Relaxed structures from a DFT study of gaseous In(allyl); name: (allyl)indium

They can include metastable forms and fragments. An ion may have rearranged or come apart. Learned potentials proposed many of the starting structures.

The cation of In(allyl) (3 C, 5 H and 1 In atoms, charge +1, doublet), relaxed in ωB97X-D3(BJ):
9
pbc="F F F"
In 1.438 1.458 -1.325
C -0.08 0.647 1.074
C -0.627 -0.053 0.007
C 0.046 -1.06 -0.672
H 0.876 0.354 1.502
H -0.633 1.432 1.578
H -1.617 0.231 -0.343
H -0.41 -1.584 -1.504
H 1.007 -1.426 -0.317

The anion of In(allyl) (3 C, 5 H and 1 In atoms, charge -1, doublet), relaxed in ωB97X-D3(BJ):
9
pbc="F F F"
In -0.878 -1.369 -1.604
C -0.823 0.973 -0.099
C -0.061 0.018 0.573
C 1.12 -0.591 0.143
H -1.746 1.338 0.335
H -0.393 1.549 -0.913
H -0.533 -0.432 1.448
H 1.596 -1.347 0.757
H 1.718 -0.139 -0.642
